Relaxed surfaces of LaAcGaN3 (C2/c)

Miller indices refer to the conventional cell with roughly a = 5.8 Å, b = 11.0 Å, c = 12.1 Å, beta = 87.5°. A slab's termination, or an adsorbate's site, needn't be the most stable one. Unless it was free, the lattice is the bulk crystal's, which may come from another functional.

A (010) slab (8 Ac, 8 Ga, 8 La and 24 N atoms), relaxed in r2SCAN+rVV10:
48
Lattice="5.7531 0 0 0.6198 12.1447 0 0 0 25.9301" pbc="T T F"
Ac 4.177 1.754 7.949
Ac 1.439 4.238 7.926
N 0.972 1.657 8.216
N 4.841 4.384 8.222
La 4.314 6.759 8.89
La 1.631 11.328 8.941
N 1.87 6.336 9.107
N 4.915 11.784 9.096
N 5.516 8.583 9.748
Ga 1.389 1.947 10.135
N 3.125 2.769 10.072
Ga 1.513 7.993 10.131
N 2.725 9.506 10.097
Ga 4.554 10.167 10.135
Ga 4.589 4.025 10.177
N 1.216 0.266 11.112
N 4.31 5.685 11.145
N 0.238 3.129 11.165
La 4.405 0.854 11.373
La 1.766 5.201 11.366
N 4.871 10.603 12.142
N 1.466 7.55 12.163
Ac 4.642 7.888 12.324
Ac 1.974 10.26 12.413
Ac 1.534 1.857 13.469
Ac 4.62 4.229 13.558
N 4.39 1.515 13.739
N 2.043 4.567 13.718
La 1.743 6.916 14.516
La 4.857 11.264 14.509
N 4.952 6.432 14.737
N 3.271 8.988 14.716
N 2.293 11.851 14.77
Ga 4.708 1.95 15.746
Ga 4.673 8.092 15.704
Ga 2.12 10.17 15.747
N 0.784 2.611 15.785
Ga 1.996 4.124 15.75
N 6.137 9.348 15.81
N 3.746 3.535 16.134
N 4.347 0.333 16.785
N 1.638 5.781 16.775
La 1.878 0.789 16.94
La 4.948 5.358 16.991
N 4.421 7.733 17.659
N 2.537 10.46 17.665
Ac 5.085 10.363 17.932
Ac 2.069 7.879 17.956

A (101) slab (16 Ac, 16 Ga, 16 La and 48 N atoms), relaxed in r2SCAN+rVV10 with the first 48 atoms held:
96
Lattice="11.0597 0 0 0 13.185 0 0 0 25.2782" pbc="T T F"
Ga 0.037 0.858 10.55
Ga 5.493 7.451 10.55
Ac 7.83 0.978 10.582
Ac 8.76 7.571 10.582
N 1.97 1.133 10.973
La 4.382 1.831 10.989
N 9.998 2.42 10.995
N 3.559 7.725 10.973
La 1.148 8.423 10.989
N 6.591 9.012 10.995
N 0.025 5.969 11.314
N 6.531 5.969 11.314
N 5.505 12.561 11.314
N 10.058 12.561 11.314
N 6.591 2.926 11.633
La 1.148 3.515 11.639
N 9.998 9.518 11.633
La 4.382 10.107 11.639
N 3.559 4.213 11.656
N 1.97 10.805 11.656
Ac 8.76 4.367 12.047
Ac 7.83 10.96 12.047
Ga 5.493 4.487 12.079
Ga 0.037 11.08 12.079
Ga 11.023 6.331 13.199
Ac 3.23 6.451 13.232
Ga 5.567 12.923 13.199
Ac 2.3 13.043 13.232
N 7.5 0.013 13.622
La 9.911 0.711 13.639
N 4.468 1.3 13.645
N 9.089 6.606 13.622
La 6.678 7.303 13.639
N 1.061 7.892 13.645
N 1.001 4.849 13.964
N 5.555 4.849 13.964
N 4.528 11.442 13.964
N 11.035 11.442 13.964
N 1.061 1.806 14.283
La 6.678 2.395 14.289
N 9.089 3.093 14.305
N 4.468 8.398 14.283
La 9.911 8.987 14.289
N 7.5 9.685 14.305
Ac 3.23 3.247 14.696
Ga 11.023 3.367 14.729
Ac 2.3 9.84 14.696
Ga 5.567 9.96 14.729
Ac 2.259 2.011 8.16
Ga 5.645 2.022 8.192
Ac 3.271 8.603 8.16
Ga 10.945 8.615 8.192
N 7.456 2.429 8.447
N 9.133 9.022 8.447
La 9.818 2.905 8.484
La 6.772 9.497 8.484
N 0.134 0.595 8.601
N 4.451 3.467 8.566
N 5.396 7.188 8.601
N 1.079 10.059 8.566
N 4.583 0.523 8.678
N 0.947 7.116 8.678
La 6.748 4.857 8.943
La 9.841 11.45 8.943
N 1.087 3.931 9.055
N 4.443 10.523 9.055
N 9.108 5.144 9.186
N 7.482 11.737 9.186
Ac 3.213 5.387 9.426
Ga 11.021 5.571 9.382
Ac 2.317 11.979 9.426
Ga 5.568 12.164 9.382
Ga 5.491 5.247 15.896
Ac 8.743 5.431 15.852
Ga 0.038 11.839 15.896
Ac 7.847 12.024 15.852
N 3.578 5.674 16.092
N 1.952 12.266 16.092
N 9.973 0.295 16.223
N 6.616 6.887 16.223
La 1.218 5.961 16.335
La 4.311 12.553 16.335
N 6.477 3.702 16.601
N 10.113 10.295 16.601
N 6.609 0.759 16.712
N 10.926 3.63 16.677
N 9.981 7.351 16.712
N 5.664 10.223 16.677
La 1.242 1.321 16.794
N 3.603 1.796 16.832
La 4.288 7.913 16.794
N 1.926 8.389 16.832
Ga 5.415 2.203 17.087
Ac 8.801 2.215 17.118
Ga 0.115 8.796 17.087
Ac 7.789 8.807 17.118

A (023) slab (16 Ac, 16 Ga, 16 La and 48 N atoms), relaxed in r2SCAN+rVV10:
96
Lattice="5.7531 0 0 -2.2568 20.5598 0 0 0 29.1271" pbc="T T F"
Ac 4.585 2.073 7.929
Ga 2.188 6.065 8.221
N 1.172 1.636 8.303
N 3.357 4.617 8.291
N 2.459 7.868 8.823
N 0.586 5.571 9.086
Ac -0.772 7.882 9.124
N 1.914 20.462 9.115
N -1.11 10.459 9.369
La -0.591 20.269 9.371
Ga 4.661 4.853 9.68
La 2.216 10.167 9.711
La -1.003 12.874 9.693
La 1.736 3.289 9.837
Ga 2.213 18.784 9.865
N 2.377 12.727 10.033
Ac 2.032 15.259 10.129
N 4.72 3.005 10.317
N -1.169 15.312 10.515
N 0.957 17.642 10.551
N -2.023 18.722 10.989
Ga -0.811 17.16 11.139
N 4.386 6.152 11.208
Ac 1.789 6.576 11.234
Ga -0.802 10.398 11.281
N 2.004 1.065 11.43
Ac 4.576 0.838 11.502
N 0.491 8.992 11.524
N -0.555 12.259 12.013
N 3.291 9.813 12.06
N 1.492 4.259 12.292
Ac 2.005 12.379 12.52
N 1.906 15.024 12.544
La 4.695 4.068 12.694
Ga 1.746 2.412 12.886
La -0.858 14.668 12.944
La 2.078 17.548 12.897
Ga 1.746 9.225 13.03
La 4.626 7.669 13.138
N -0.668 17.156 13.19
Ac -0.802 19.784 13.334
N 1.928 7.403 13.714
N 1.788 19.906 13.794
N 0.196 1.831 13.861
N 3.077 2.619 14.322
Ac -1.141 10.999 14.415
N 1.451 10.54 14.482
Ga 2.037 14.944 14.509
Ga 4.336 1.153 14.618
N 4.922 5.558 14.645
Ac 1.76 5.098 14.712
N 3.296 13.479 14.805
N 0.424 14.266 15.266
N 2.328 16.752 15.333
N 4.444 8.695 15.413
Ac -0.835 16.874 15.793
N -0.969 19.501 15.937
La 1.747 8.429 15.989
Ga 4.627 6.873 16.098
La 1.478 1.43 16.183
Ga -1.127 13.685 16.241
La 2.038 19.109 16.23
La 1.678 12.03 16.433
N 4.467 1.074 16.583
Ac 4.368 3.719 16.607
N -0.872 11.839 16.835
N 1.174 3.838 17.114
N 3.082 6.285 17.067
N 0.129 7.105 17.603
Ac 1.797 15.26 17.626
N -1.384 15.033 17.697
Ga 1.422 5.7 17.846
Ac 4.584 9.522 17.893
N 1.987 9.946 17.919
Ga -0.826 19.497 17.988
N 0.386 17.935 18.138
N 1.788 0.786 18.612
N 3.159 19.016 18.576
N 1.653 13.092 18.81
Ac 4.341 0.839 18.998
N 3.996 3.371 19.094
La -1.116 12.809 19.29
Ga 1.903 17.874 19.262
La 1.623 3.224 19.435
La 4.157 5.931 19.416
Ga 1.712 11.244 19.447
N 1.73 5.639 19.758
La -1.046 16.388 19.756
Ac 1.392 8.216 20.003
N 0.034 10.527 20.041
N 2.202 16.195 20.012
N 3.914 8.229 20.304
N 3.016 11.481 20.836
N -0.552 14.462 20.824
Ga 4.185 10.033 20.906
Ac 1.788 14.025 21.198

A (100) slab (16 Ac, 16 Ga, 16 La and 48 N atoms), relaxed in r2SCAN+rVV10 with the first 44 atoms held:
96
Lattice="11.0597 0 0 0 12.1605 0 0 0 27.2912" pbc="T T F"
N 1.97 1.755 11.846
N 9.089 7.835 11.846
N 4.468 5.933 12.032
N 6.591 12.014 12.032
La 4.382 1.119 12.135
Ac 7.83 2.064 12.13
Ga 0.037 2.186 12.107
La 6.678 7.2 12.135
Ac 3.23 8.144 12.13
Ga 11.023 8.266 12.107
Ga 5.567 4.334 12.312
Ac 2.3 4.456 12.288
La 9.911 5.401 12.284
Ga 5.493 10.414 12.312
Ac 8.76 10.536 12.288
La 1.148 11.481 12.284
N 9.998 0.587 12.386
N 1.061 6.667 12.386
N 7.5 4.765 12.573
N 3.559 10.846 12.573
N 4.528 3.333 13.646
N 11.035 3.333 13.646
N 0.025 9.414 13.646
N 6.531 9.414 13.646
N 7.5 1.901 14.718
N 3.559 7.981 14.718
N 1.061 0 14.905
N 9.998 6.08 14.905
La 9.911 1.266 15.007
Ac 2.3 2.211 15.003
Ga 5.567 2.333 14.98
La 1.148 7.346 15.007
Ac 8.76 8.291 15.003
Ga 5.493 8.413 14.98
Ga 0.037 4.48 15.184
Ac 7.83 4.603 15.161
La 4.382 5.547 15.157
Ga 11.023 10.561 15.184
Ac 3.23 10.683 15.161
La 6.678 11.627 15.157
N 4.468 0.733 15.259
N 6.591 6.814 15.259
N 1.97 4.912 15.446
N 9.089 10.992 15.446
N 6.7 9.203 8.178
N 0.207 2.583 8.262
N 7.581 1.732 9.137
Ac 8.691 8.005 9.101
La 9.912 1.096 9.222
Ac 2.334 1.965 9.21
N 10.108 5.779 9.193
N 3.588 7.631 9.174
Ga 5.541 8.126 9.194
La 6.789 11.148 9.275
N 4.536 0.401 9.429
Ga 0.075 4.111 9.35
Ac 8.016 4.333 9.419
La 1.251 6.885 9.413
Ac 3.301 10.371 9.437
Ga 5.77 1.829 9.455
N 1.174 11.865 9.508
La 4.443 5.396 9.555
N 6.638 6.481 9.675
Ga 0.002 10.424 9.659
N 9.21 10.545 9.7
N 2.002 4.665 9.809
N 0.998 9.14 10.646
N 5.303 3.212 10.671
N 9.971 3.249 10.846
N 5.419 9.251 10.82
N 1.089 9.498 16.445
N 5.641 3.496 16.471
N 10.061 3.607 16.645
N 5.757 9.535 16.62
N 9.057 8.082 17.482
N 1.849 2.202 17.591
Ga 11.057 2.323 17.632
N 4.422 6.265 17.617
La 6.617 7.351 17.736
N 9.886 0.882 17.783
Ga 5.29 10.918 17.836
N 6.524 0.185 17.863
Ac 7.759 2.376 17.854
La 9.808 5.862 17.878
Ac 3.044 8.413 17.872
Ga 10.984 8.636 17.941
La 4.27 1.599 18.016
Ga 5.518 4.621 18.097
N 7.472 5.116 18.117
N 0.951 6.968 18.098
Ac 8.725 10.782 18.081
La 1.148 11.651 18.069
Ac 2.369 4.742 18.191
N 3.478 11.015 18.154
N 10.853 10.163 19.03
N 4.359 3.543 19.113

A (001) slab (8 Ac, 8 Ga, 8 La and 24 N atoms), relaxed in r2SCAN+rVV10:
48
Lattice="5.7531 0 0 0 11.0597 0 0 0 27.9447" pbc="T T F"
N 3.707 5.47 8.319
N 2.601 10.962 8.38
Ac 4.572 7.641 8.949
Ac 1.699 2.087 8.984
Ga 4.268 0.171 9.097
Ga 2.051 5.674 9.069
N 4.836 1.933 9.479
N 1.337 7.382 9.473
La 4.744 4.285 10.053
La 1.621 9.757 10.093
N 1.644 4.352 10.433
N 4.777 9.918 10.42
N 1.605 1.051 11.304
N 4.351 6.613 11.306
La 4.797 1.148 11.907
La 1.667 6.662 11.908
N 4.828 3.546 12.549
N 2.019 9.048 12.553
Ac 1.816 3.216 12.732
Ac 4.55 8.735 12.71
Ga 4.545 5.483 12.899
Ga 1.836 11.006 12.909
N 2.935 5.594 13.945
N 0.252 0.064 13.999
N 3.118 0.982 13.962
N 0.069 6.512 13.983
Ga 1.35 5.476 15.035
Ga 4.394 11.013 15.046
Ac 4.39 3.205 15.234
Ac 1.37 8.746 15.213
N 1.167 3.518 15.391
N 4.111 9.075 15.396
La 1.519 1.132 16.037
La 4.143 6.678 16.038
N 4.588 1.083 16.639
N 1.581 6.581 16.641
N 4.163 4.388 17.525
N 1.542 9.882 17.512
La 1.565 4.227 17.852
La 4.196 9.815 17.892
N 1.849 1.852 18.472
N 4.104 7.463 18.466
Ga 4.671 5.7 18.848
Ga 1.136 0.144 18.875
Ac 4.368 2.111 18.996
Ac 1.488 7.616 18.961
N 0.585 5.433 19.565
N 5.233 11 19.626

A (010) slab (12 Ac, 12 Ga, 12 La and 36 N atoms), relaxed in r2SCAN+rVV10 with the first 32 atoms held:
72
Lattice="5.7531 0 0 0.6198 12.1447 0 0 0 31.4599" pbc="T T F"
N 1.463 7.624 12.171
N 5.219 10.593 12.171
Ac 4.639 7.918 12.5
Ac 2.043 10.299 12.5
Ac 1.453 1.846 13.43
Ac 4.61 4.227 13.43
N 4.03 1.551 13.759
N 2.033 4.521 13.759
La 1.72 6.974 14.582
La 4.963 11.243 14.582
N 4.82 6.43 14.669
N 3.341 9.108 14.729
N 1.863 11.787 14.669
Ga 4.313 1.969 15.693
Ga 1.75 4.103 15.693
N 0.465 9.108 15.705
N 0.155 3.036 15.755
Ga 4.623 8.041 15.767
Ga 2.06 10.176 15.767
N 3.031 3.036 16.731
N 4.51 0.357 16.791
N 1.553 5.715 16.791
La 1.41 0.902 16.878
La 4.653 5.17 16.878
N 4.34 7.624 17.7
N 2.343 10.593 17.7
Ac 1.763 7.918 18.03
Ac 4.92 10.299 18.03
Ac 4.33 1.846 18.96
Ac 1.733 4.227 18.96
N 1.153 1.551 19.289
N 4.91 4.521 19.289
Ac 4.359 1.78 7.96
Ac 1.639 4.289 7.96
N 1.046 1.64 8.241
N 5.02 4.479 8.277
La 4.5 6.886 8.992
La 1.786 11.281 9.051
N 2.03 6.354 9.187
N 4.985 11.877 9.189
N 5.862 8.824 9.42
N 3.079 2.97 10.008
Ga 1.431 1.984 10.147
Ga 4.636 4.089 10.173
Ga 1.661 8.05 10.154
N 3.005 9.438 10.183
Ga 4.775 10.169 10.168
N 1.483 0.335 11.176
N 0.186 3.071 11.233
N 4.447 5.742 11.211
La 4.35 0.838 11.383
La 1.754 5.264 11.376
La 4.619 6.88 20.084
La 2.023 11.306 20.077
N 1.926 6.403 20.249
N 6.187 9.073 20.227
N 4.89 11.809 20.284
Ga 1.598 1.975 21.292
N 3.368 2.707 21.277
Ga 4.711 4.094 21.306
Ga 1.736 8.056 21.287
Ga 4.942 10.16 21.313
N 3.294 9.175 21.452
N 0.511 3.321 22.04
N 1.388 0.268 22.271
N 4.343 5.79 22.273
La 4.587 0.864 22.409
La 1.873 5.259 22.468
N 1.353 7.665 23.183
N 5.327 10.505 23.218
Ac 4.733 7.856 23.5
Ac 2.013 10.364 23.5
